Relaxed structures from a DFT study of interstitial C near the interface of SiO2 on 4H-SiC(1-100)

They can include metastable forms and reference structures, such as a clean host or a free molecule. Learned potentials proposed many of the starting structures, and made any amorphous part.

A periodic cell (C161H8O138Si224, charge -2), relaxed in HSE06:
531
Lattice="12.3112 10.0772 0 -12.3112 10.0772 0 -0.1149 0.7693 25.09" pbc="T T T"
Si -4.683 5.17 0.198
Si 4.533 5.281 0.19
C -4.54 7.075 0.207
C 7.771 7.073 0.214
C -7.698 7.194 0.166
C 1.494 7.184 0.247
C 4.612 7.194 0.17
H -9.272 10.026 0.186
H 3.04 10.028 0.188
Si -4.682 15.245 0.204
Si 4.532 15.357 0.188
Si 1.482 5.293 0.324
Si 1.483 15.369 0.33
C 1.495 17.259 0.255
Si -1.564 5.145 0.365
C -1.564 7.038 0.379
Si -1.558 15.22 0.376
C -1.562 17.111 0.39
Si 3.03 2.784 1.13
C -3.16 4.54 1.139
Si -9.249 7.761 1.145
Si -6.14 7.771 1.067
Si 3.06 7.761 1.145
Si 6.171 7.77 1.071
Si 3.031 12.861 1.135
C -3.156 14.617 1.143
C -6.232 14.654 1.062
C 6.079 14.654 1.06
Si -0.016 2.646 1.168
Si -3.126 2.695 1.242
C -0.011 4.533 1.175
C 3.037 4.678 1.19
Si -3.093 7.757 1.212
Si -0.027 7.759 1.197
Si 9.218 7.755 1.219
C -9.264 9.628 1.209
C -0.072 9.637 1.209
C 3.047 9.629 1.211
C -6.139 9.654 1.174
C -3.115 9.653 1.196
C 6.171 9.654 1.177
C 9.194 9.651 1.2
Si -0.012 12.724 1.175
Si -6.211 12.769 1.152
Si -3.123 12.773 1.243
Si 6.1 12.768 1.153
C -0.004 14.61 1.187
C 3.039 14.755 1.194
Si -0.026 17.835 1.204
C -0.075 19.713 1.21
C 1.53 2.085 2.031
Si -7.716 10.279 2.035
Si 4.596 10.278 2.038
C -7.758 12.178 2.008
C 1.533 12.163 2.039
C 4.553 12.178 2.012
C -1.567 2.079 2.079
Si -10.809 10.269 2.054
Si -4.643 10.267 2.105
Si -1.585 10.263 2.111
Si 1.504 10.271 2.057
Si 7.667 10.265 2.109
Si 10.725 10.262 2.113
C -4.675 12.162 2.076
C -1.564 12.156 2.082
C 7.635 12.162 2.078
Si -6.201 5.216 2.885
Si -3.134 5.21 2.925
Si -0.034 5.199 2.948
Si 6.113 5.216 2.885
C -6.161 7.115 2.859
C -0.027 7.1 2.948
C 3.053 7.137 2.926
C 6.151 7.115 2.862
Si -3.129 15.287 2.929
C 3.055 17.213 2.927
Si 3.045 5.25 2.955
C -3.104 7.106 2.955
Si -0.025 15.276 2.96
Si 3.047 15.326 2.96
C -3.103 17.183 2.962
C -0.023 17.176 2.955
Si -1.572 2.702 3.841
Si 1.51 2.704 3.815
C -4.67 4.592 3.805
C -1.588 4.589 3.815
C 1.502 4.594 3.827
C 4.586 4.598 3.804
Si -4.648 7.734 3.821
Si -1.565 7.731 3.844
Si 1.511 7.746 3.832
Si 4.604 7.749 3.795
Si 7.663 7.732 3.828
Si -7.707 7.75 3.792
C -10.813 9.632 3.826
C -7.715 9.638 3.809
C 1.501 9.635 3.829
C 4.595 9.639 3.812
Si -7.74 12.785 3.803
Si -4.659 12.783 3.838
Si -1.569 12.78 3.844
Si 1.514 12.782 3.825
Si 4.571 12.784 3.808
Si 7.65 12.781 3.84
C -4.666 14.67 3.804
C -1.58 14.667 3.817
C 1.514 14.671 3.846
C 4.586 14.676 3.809
Si 1.513 17.821 3.836
C -4.642 9.621 3.853
C -1.575 9.619 3.861
C 7.667 9.622 3.857
C 10.734 9.619 3.862
Si -1.563 17.807 3.85
Si -0.033 0.182 4.729
C -0.032 2.079 4.707
Si -9.266 10.258 4.702
Si -6.188 10.263 4.715
Si -3.108 10.259 4.743
Si -0.032 10.261 4.731
Si 3.049 10.259 4.711
Si 6.122 10.26 4.723
Si 9.201 10.256 4.747
C -9.272 12.152 4.689
C -6.2 12.155 4.688
C -3.111 12.155 4.718
C -0.03 12.157 4.712
C 3.044 12.156 4.702
C 6.11 12.155 4.694
C 9.198 12.155 4.718
Si -4.659 5.223 5.591
Si -1.585 5.223 5.596
Si 1.488 5.225 5.597
Si 4.586 5.224 5.587
C -7.718 7.12 5.573
C -4.649 7.114 5.59
C -1.573 7.113 5.609
C 1.502 7.12 5.603
C 4.594 7.121 5.573
C 7.663 7.115 5.594
Si -4.653 15.299 5.593
Si -1.578 15.301 5.6
Si 1.502 15.3 5.623
Si 4.584 15.301 5.59
C -1.569 17.191 5.612
C 1.507 17.194 5.611
C 3.023 4.59 6.445
Si -0.044 2.705 6.483
C -3.116 4.592 6.478
C -0.057 4.594 6.485
Si -6.183 7.742 6.477
Si -3.111 7.742 6.494
Si -0.039 7.741 6.504
Si 3.052 7.74 6.485
Si 6.129 7.737 6.49
C -9.272 9.624 6.474
C -6.183 9.626 6.478
C -3.104 9.629 6.504
C -0.037 9.629 6.498
C 3.044 9.63 6.482
C 6.126 9.628 6.485
C 9.205 9.631 6.507
Si -9.279 12.778 6.46
Si -6.19 12.781 6.461
Si -3.11 12.787 6.497
Si -0.041 12.783 6.489
Si 3.039 12.777 6.478
Si 6.118 12.776 6.466
Si 9.201 12.779 6.496
C -6.19 14.667 6.46
C -3.103 14.673 6.471
C -0.045 14.671 6.494
C 3.048 14.669 6.495
C 6.113 14.665 6.464
Si -3.111 17.817 6.503
Si -0.038 17.816 6.509
Si 3.052 17.814 6.486
C -0.037 19.705 6.496
C 1.488 2.075 7.347
Si -7.729 10.254 7.348
C -7.735 12.139 7.301
C 4.582 12.149 7.326
C -4.654 12.156 7.35
C 7.657 12.156 7.349
C -1.568 2.086 7.392
Si 4.589 10.25 7.374
Si -10.812 10.258 7.374
Si -4.646 10.268 7.375
Si -1.567 10.267 7.399
Si 1.502 10.258 7.38
Si 7.661 10.261 7.387
Si 10.742 10.262 7.401
C -1.568 12.164 7.393
C 1.49 12.154 7.354
Si 3.013 5.221 8.217
C -6.176 7.111 8.24
C 6.138 7.112 8.246
Si -6.177 15.295 8.249
Si 6.111 15.296 8.235
Si -3.117 5.224 8.262
Si -0.071 5.224 8.273
C -3.113 7.117 8.264
C -0.054 7.116 8.28
C 3.047 7.114 8.254
Si -3.113 15.306 8.265
Si -0.059 15.3 8.281
Si 3.045 15.293 8.286
C -3.109 17.2 8.264
C -0.047 17.193 8.286
C 3.053 17.188 8.267
C 4.538 4.569 9.025
Si 1.475 2.696 9.119
C -4.667 4.589 9.09
C 1.462 4.585 9.123
Si -7.699 7.729 9.139
Si -4.647 7.748 9.149
Si 1.504 7.737 9.145
C -10.819 9.624 9.147
C -7.724 9.608 9.11
C -4.639 9.628 9.138
C 4.594 9.604 9.13
C 7.671 9.639 9.143
Si -7.734 12.773 9.054
Si -4.658 12.81 9.127
Si 1.479 12.769 9.128
Si 4.591 12.768 9.085
Si 7.647 12.771 9.126
C -4.625 14.679 9.104
C 1.48 14.66 9.145
Si -1.572 2.709 9.187
C -1.601 4.603 9.204
Si -1.594 7.748 9.181
Si 4.622 7.717 9.165
Si 7.659 7.753 9.176
C -1.565 9.636 9.173
C 1.492 9.626 9.151
C 10.75 9.635 9.172
Si -1.574 12.793 9.188
C -1.583 14.681 9.197
C 4.599 14.664 9.163
Si -1.598 17.82 9.189
Si 1.501 17.815 9.151
C -9.273 12.116 9.896
C -6.219 12.137 9.931
C 3.042 12.116 9.903
Si -9.259 10.224 9.997
Si 3.06 10.214 10.01
Si -6.193 10.272 9.979
Si -3.107 10.281 10.044
Si 9.203 10.264 10.049
C 6.1 12.129 9.951
C -3.128 12.154 10.013
C 9.188 12.153 10.014
C -0.024 2.094 10.101
Si 6.127 10.216 10.063
Si -0.031 10.268 10.082
C -0.025 12.172 10.101
Si -0.032 20.343 10.081
Si -4.681 5.23 10.837
Si 4.507 5.183 10.786
Si 1.441 5.231 10.899
C -7.654 7.112 10.923
C -4.645 7.134 10.93
C 1.492 7.12 10.915
C 4.621 7.053 10.902
C 7.685 7.145 10.914
Si 1.464 15.306 10.915
C 1.505 17.197 10.924
Si -1.619 5.258 11.014
C -1.621 7.154 10.987
Si -4.715 15.333 10.963
Si -1.617 15.325 11.005
Si 4.638 15.291 10.975
C -1.614 17.224 10.991
C -6.301 14.581 11.503
Si -9.289 12.771 11.598
Si 3.029 12.766 11.602
C 2.971 4.571 11.701
Si 3.113 7.681 11.742
C -6.18 9.692 11.748
Si 6.055 12.73 11.702
Si -6.282 12.787 11.685
C 3.019 14.66 11.728
C -3.21 4.563 11.773
Si -6.146 7.819 11.821
Si -0.042 7.761 11.793
C -9.245 9.562 11.775
C 3.069 9.557 11.78
C 6.139 9.641 11.805
C -3.109 9.709 11.836
C 9.218 9.694 11.831
Si -3.122 12.773 11.787
Si 9.194 12.757 11.787
C -3.166 14.627 11.834
C 6.191 14.619 11.84
Si -0.05 17.831 11.801
Si 3.097 17.769 11.76
Si -0.025 2.747 11.922
C -0.08 4.646 11.917
Si -3.156 7.833 11.864
C -0.028 9.623 11.876
Si -0.028 12.823 11.921
C -0.062 14.72 11.926
Si -3.183 17.893 11.866
C -0.022 19.697 11.875
Si 6.187 7.267 12.118
Si 4.617 10.244 12.638
Si -7.733 10.283 12.635
C 1.604 12.12 12.644
C -7.818 12.155 12.581
C 4.499 12.164 12.577
C 7.596 12.202 12.623
C -4.74 12.265 12.639
C -5.874 15.523 12.629
C 1.603 2.044 12.65
C -1.587 2.08 12.707
Si -10.746 10.221 12.672
Si 1.574 10.211 12.672
Si 7.623 10.32 12.667
Si -4.684 10.385 12.667
C -1.589 12.154 12.704
Si -1.556 10.293 12.784
Si 10.749 10.282 12.777
O -3.636 4.952 13.124
O 3.251 6.93 13.208
O 3.265 16.997 13.213
O -0.085 7.102 13.296
O -3.232 14.84 13.283
O -0.087 17.175 13.304
Si 3.001 5.332 13.398
Si 2.969 15.407 13.429
O -5.938 7.525 13.452
O -3.355 7.582 13.498
Si 7.137 14.517 13.494
O -3.392 17.64 13.505
Si 0.086 5.51 13.597
Si 0.059 15.581 13.617
H -1.654 2.471 13.731
O 6.335 7.76 13.74
H -1.664 12.557 13.721
Si -4.832 14.684 13.794
O 2.12 2.514 13.93
O 2.111 12.594 13.927
O 7.311 12.917 13.866
O -5 13.01 13.859
H -7.689 9.804 14.032
O 1.569 5.239 14.149
H 4.569 9.864 14.064
Si -8.545 12.863 14.103
Si 3.753 12.853 14.098
O -10.554 9.716 14.204
O 1.716 9.701 14.206
O -4.716 9.753 14.177
O 7.774 9.846 14.233
O 1.549 15.325 14.179
O 3.992 4.404 14.296
Si -4.667 8.129 14.314
O 3.978 14.482 14.31
Si 7.714 8.226 14.422
O -1.484 9.826 14.365
O 10.859 9.805 14.351
O -5.716 5.121 14.823
O -0.899 5.123 14.823
O -0.9 15.192 14.854
O -5.039 15.135 15.333
O -8.095 12.198 15.484
O 4.191 12.189 15.48
Si -10.489 9.018 15.649
Si 1.783 8.992 15.646
O 2.818 7.737 15.745
O 2.864 17.846 15.737
O -4.659 7.857 15.912
Si -1.113 9.414 15.887
Si -1.032 19.538 15.875
O 7.806 7.914 16.014
O 0.254 8.534 15.971
O 0.304 18.614 15.966
Si -0.913 4.74 16.389
O 5.144 6.403 16.385
Si -1.037 14.761 16.395
Si 6.129 15.24 16.36
O -1.238 3.162 16.506
O -7.173 6.44 16.497
O -1.321 13.169 16.477
O -2.342 8.673 16.608
Si -6.061 15.29 16.562
O -9.961 10.121 16.729
O 2.312 10.098 16.722
O 11.691 10.786 16.68
O -2.228 18.892 16.715
Si 4.058 7.522 16.784
Si -8.268 7.558 16.837
O -0.807 10.694 16.811
Si 4.181 12.943 16.905
Si -8.039 12.959 16.906
O 4.667 9.035 17.05
O -6.732 13.872 16.974
O 5.464 13.9 16.976
O 3.045 3.916 17.12
O 0.525 4.989 17.137
O -2.111 5.506 17.142
O -7.628 9.052 17.107
O 2.923 13.946 17.094
O -2.316 15.487 17.056
O -4.813 5.219 17.171
Si -3.803 8.369 17.222
O 0.371 15.005 17.215
Si 8.64 8.429 17.317
Si -0.518 2.076 17.455
Si -0.628 12.111 17.479
O 1.015 2.496 17.729
Si -8.664 10.187 17.704
Si 3.626 10.153 17.674
O 0.921 12.502 17.714
Si 1.614 3.994 17.836
Si 1.503 14.007 17.844
O -5.073 15.567 17.793
O -8.073 11.681 17.918
O 4.184 11.662 17.907
Si -3.489 5.544 17.985
O -4.508 9.658 17.971
O 7.834 9.681 18.026
Si -3.51 15.684 18.139
O 3.361 7.095 18.195
O 3.287 17.223 18.218
O -3.675 7.145 18.315
O -3.433 17.306 18.421
O -1.194 2.075 18.915
O -1.269 12.22 18.954
O -3.428 4.391 19.143
O 3.234 9.594 19.148
O -9.082 9.641 19.178
O -3.306 14.473 19.231
O 1.872 4.397 19.38
O 1.818 14.399 19.381
Si 3.38 8.021 19.523
Si -8.952 8.064 19.549
Si -4.274 10.225 19.505
O -2.707 9.803 19.646
Si 8.036 10.243 19.555
O 9.61 9.857 19.699
O -4.394 11.886 19.791
O 7.892 11.901 19.825
O -7.481 7.809 20.158
O 4.837 7.8 20.173
O -0.594 8.179 20.349
Si -3.717 13.341 20.348
Si 8.581 13.361 20.316
O 2.105 7.629 20.415
O -0.588 18.281 20.369
Si -0.985 2.174 20.514
O -5.283 9.34 20.479
O 7.029 9.346 20.517
O 2.104 17.745 20.46
Si -1.017 12.247 20.551
Si -1.616 9.388 20.757
Si -1.609 19.487 20.791
Si 1.245 4.37 20.863
Si 1.218 14.433 20.876
O 0.241 3.111 20.977
O 0.198 13.189 21.032
O 0.429 15.848 21.045
O -2.358 2.836 21.05
O 0.425 5.763 21.057
Si 0.648 7.37 21.051
Si -6.19 8.097 21.077
Si 6.125 8.089 21.093
O -0.749 10.729 21.059
O 11.563 10.755 21.099
O -2.393 12.85 21.144
Si 0.642 17.455 21.07
O -5.371 6.702 21.256
O 6.952 6.698 21.265
O 7.814 14.286 21.444
O -4.517 14.268 21.456
O 2.455 4.163 21.953
O -2.603 8.982 21.961
O 9.713 8.974 21.981
O 2.441 14.236 21.955
Si -4.502 5.671 22.172
Si -4.503 15.735 22.181
O -3.063 6.444 22.36
O -3.061 16.506 22.372
O -6.815 8.368 22.537
O 0.663 7.918 22.558
O 5.5 8.351 22.554
O 0.65 17.979 22.584
Si -2.919 7.902 23.085
O -9.369 8.985 23.143
O 2.946 8.987 23.142
Si -2.919 17.965 23.096
Si 2.75 4.519 23.504
Si 2.744 14.593 23.506
Si -7.831 8.94 23.632
Si 4.482 8.937 23.637
O -4.991 5.484 23.718
Si 1.416 8.801 23.659
O -11.547 10.302 23.708
O 0.766 10.306 23.704
O -4.993 15.554 23.727
Si 1.414 18.874 23.669
O 4.098 5.427 23.768
O -7.339 10.502 23.759
O 4.974 10.5 23.758
O 4.093 15.502 23.767
O 1.463 5.427 23.914
O -4.293 8.244 23.925
O 8.02 8.237 23.932
O -1.816 10.947 23.916
O 10.49 10.943 23.918
O -4.66 10.98 23.882
O 7.649 10.976 23.884
O 1.459 15.503 23.92
H -1.635 5.505 24.042
O -1.646 8.117 24.065
H -1.62 15.58 24.053
O -1.647 18.186 24.076
Si -0.332 1.033 24.587
O 2.861 3.27 24.572
Si -0.328 11.114 24.588
Si -6.134 11.199 24.577
Si 6.176 11.196 24.579
Si -3.238 11.286 24.626
Si 9.069 11.281 24.629
O 2.86 13.346 24.576
O -0.097 2.65 24.779
O -0.091 12.73 24.784
O -6.346 12.805 24.762
O 5.964 12.804 24.764
O -3.227 12.905 24.831
O 9.08 12.902 24.831
